Relaxed structures: C2/m CuAl(001) on R-3m Bi(0001)

5 cells of CuAl(001) on 7 of Bi(0001), with [150] along [41-50]; the film is strained by +2.1% and +0.3% in the plane and −0.6% along its normal. The learned potential PET-MAD placed the film on the substrate, for up to three pairs of terminations. DFT then relaxed up to 6 Å on each side of the interface, with the rest of the substrate held and the rest of the film rigid, and the same atoms of each slab alone.

The strained slab of C2/m CuAl(001) alone (75 Al and 75 Cu atoms), relaxed in r2SCAN+rVV10:
150
Lattice="-2.2618 11.7529 0 -9.0474 -7.8353 0 0 0 28.8" pbc="T T F"
Al -6.64 -3.895 6.855
Cu -9.043 -3.236 6.858
Cu -3.163 -0.886 6.858
Al -9.354 -0.761 6.855
Al -3.474 1.59 6.856
Cu -5.877 2.249 6.858
Al -6.188 4.724 6.855
Cu -8.591 5.383 6.858
Cu -2.711 7.733 6.858
Al -3.022 10.209 6.856
Al -8.713 -5.69 7.041
Al -5.546 -0.206 7.042
Al -8.261 2.929 7.041
Al -2.38 5.279 7.042
Al -5.094 8.413 7.042
Cu -4.85 -2.344 8.008
Cu -7.381 -1.796 7.958
Cu -1.501 0.555 7.96
Cu -7.564 0.79 8.007
Cu -10.096 1.338 7.958
Cu -1.683 3.14 8.007
Cu -4.215 3.689 7.959
Cu -10.278 3.924 8.008
Cu -4.397 6.274 8.008
Cu -6.929 6.823 7.959
Al -9.144 -3.315 9.327
Al -3.262 -0.965 9.327
Al -5.976 2.168 9.327
Al -8.691 5.303 9.327
Al -2.811 7.655 9.327
Al -6.248 -3.555 9.548
Al -8.962 -0.42 9.548
Al -3.081 1.931 9.549
Al -5.795 5.064 9.548
Al -2.628 10.549 9.549
Al -9.271 -6.177 9.792
Al -6.104 -0.693 9.793
Al -8.818 2.441 9.792
Al -2.938 4.793 9.793
Al -5.652 7.927 9.793
Cu -7.676 -4.791 11.017
Cu -7.809 -2.164 11.05
Cu -1.928 0.187 11.05
Cu -4.509 0.694 11.017
Cu -10.523 0.97 11.05
Cu -4.643 3.321 11.05
Cu -7.224 3.828 11.017
Cu -1.343 6.178 11.017
Cu -7.357 6.455 11.05
Cu -4.057 9.312 11.017
Cu -9.314 -6.207 12.325
Al -9.592 -3.707 12.295
Al -3.711 -1.356 12.295
Cu -6.147 -0.722 12.325
Al -6.425 1.778 12.295
Cu -8.861 2.412 12.325
Cu -2.981 4.762 12.325
Al -9.14 4.912 12.295
Al -3.259 7.263 12.295
Cu -5.695 7.897 12.325
Al -5.87 -3.226 12.355
Al -8.585 -0.092 12.355
Al -2.704 2.259 12.355
Al -5.418 5.393 12.355
Al -2.251 10.878 12.355
Cu -7.636 -4.766 13.589
Cu -4.47 0.719 13.589
Cu -7.184 3.853 13.589
Cu -1.303 6.204 13.589
Cu -4.018 9.338 13.589
Cu -7.782 -2.127 13.655
Cu -1.901 0.223 13.655
Cu -10.496 1.007 13.655
Cu -4.616 3.357 13.655
Cu -7.33 6.492 13.655
Al -9.344 -6.252 14.898
Al -6.177 -0.767 14.898
Al -8.891 2.367 14.898
Al -3.01 4.718 14.898
Al -5.725 7.852 14.898
Al -9.191 -3.36 15.111
Al -3.31 -1.009 15.111
Al -6.024 2.125 15.111
Al -8.739 5.259 15.111
Al -2.858 7.609 15.111
Al -6.328 -3.604 15.329
Al -9.042 -0.47 15.329
Al -3.161 1.881 15.329
Al -5.875 5.015 15.329
Al -2.709 10.5 15.329
Cu -8.031 -5.088 16.636
Cu -4.72 -2.241 16.567
Cu -4.865 0.397 16.636
Cu -7.435 0.893 16.567
Cu -1.554 3.244 16.567
Cu -7.579 3.531 16.636
Cu -10.149 4.027 16.567
Cu -1.698 5.882 16.636
Cu -4.268 6.378 16.567
Cu -4.412 9.016 16.636
Cu -6.361 -3.653 17.89
Al -8.796 -3.016 17.931
Al -6.641 -1.154 17.887
Al -2.915 -0.665 17.931
Cu -9.075 -0.519 17.89
Al -0.76 1.197 17.887
Cu -3.194 1.831 17.89
Al -9.355 1.98 17.887
Al -5.63 2.469 17.931
Al -3.474 4.331 17.887
Cu -5.908 4.965 17.89
Al -8.344 5.603 17.931
Al -6.188 7.465 17.887
Al -2.463 7.954 17.931
Cu -2.742 10.45 17.89
Cu -8.025 -5.092 19.123
Cu -4.722 -2.231 19.149
Cu -4.859 0.392 19.123
Cu -7.436 0.903 19.149
Cu -1.555 3.254 19.149
Cu -7.573 3.527 19.123
Cu -10.15 4.037 19.149
Cu -1.692 5.877 19.123
Cu -4.27 6.388 19.149
Cu -4.406 9.011 19.123
Al -6.485 -3.755 20.476
Al -9.199 -0.621 20.476
Al -3.318 1.729 20.476
Al -6.032 4.863 20.476
Al -2.866 10.348 20.476
Al -9.233 -6.136 20.85
Al -6.067 -0.652 20.85
Al -8.781 2.482 20.85
Al -2.9 4.833 20.85
Al -5.614 7.967 20.85
Al -9.241 -3.4 20.853
Al -3.36 -1.05 20.853
Al -6.074 2.084 20.853
Al -8.788 5.218 20.853
Al -2.908 7.569 20.853
Cu -7.631 -2.003 21.9
Cu -1.75 0.347 21.9
Cu -10.345 1.131 21.9
Cu -4.464 3.482 21.9
Cu -7.178 6.616 21.9
Cu -5.071 -2.531 21.951
Cu -7.786 0.603 21.951
Cu -1.905 2.954 21.951
Cu -10.5 3.737 21.951
Cu -4.619 6.088 21.951
